Crystal record: K2TiPoO6 (Fm-3m)

K2TiPoO6 was built from K2HfPoO6 (Fm-3m; itself a constructed crystal) by replacing Hf by Ti.

Method
We optimised the atoms and lattice with plane-wave r2SCAN in VASP, keeping the symmetry. For comparison we relaxed it with the hybrid HSE06 (VASP), PBEsol (VASP) and the machine-learned potential PET-MAD-S 1.6.

Computing times, on virtual CPUs of a shared Intel Xeon server
Method | k-points | One run
r2SCAN (VASP) | 5×5×5 | 2.2 min on 1 CPU
PBEsol (VASP) | 5×5×5 | 59 s on 1 CPU
SCAN (VASP) | 5×5×5 | 2.4 min on 1 CPU
HSE06 (VASP) | 3×3×3 | 3.4 min on 16 CPUs
PET-MAD-S 1.6 | n/a | under 1 s on 1 CPU
One run is the wall time to compute the 10-atom cell from scratch, at fixed geometry with those k-points, plus any analysis of its bands, orbitals and charges, which differs between methods. Semilocal runs correct the energies, forces and stresses of HSE06 (VASP) for a coarse k-mesh, and a single run's time leaves them out.

Spin-orbit coupling splits the 6p bands of Po by 2 eV or more, so the gaps, masses and densities of states of a method without it are rough. The HSE06 k-mesh is coarse, which can put its gap about 0.05 eV off.

Structure
The crystal is cubic, Fm-3m (No. 225), with a = 8.018 Å. Its sites are O 24e (0, 0, 0.246); K 8c (1/4, 1/4, 1/4); Ti 4a (0, 0, 0); Po 4b (0, 0, 1/2). Ti has 6 O at 1.97 Å; Po has 6 O at 2.04 Å.

Properties
Property | r2SCAN | HSE06 | PBEsol | PET-MAD-S 1.6
Band gap (eV) | 0.33 | 1.52 | 0.00 | n/a
Formation energy (eV/atom) | −1.922 | −1.742 | −1.805 | n/a
Volume per atom (Å³) | 12.89 | 12.67 | 12.84 | 12.93
Bulk modulus (GPa) | 150 | n/a | 143 | 153
Harmonic-mean electron mass (m_e) | 0.336 | 0.342 | n/a | n/a
Shear modulus (GPa) | 105 | n/a | 100 | 103
Debye temperature from elasticity (K) | 611 | n/a | 597 | 606
Highest TO phonon at Γ (cm⁻¹) | n/a | n/a | 753 | 797

In r2SCAN the gap is nearly direct; the valence edge is mainly O p; the conduction edge is mainly Ti d, O p and Po s.

Stability
At 0 K, PBEsol finds no imaginary vibration at the zone centre.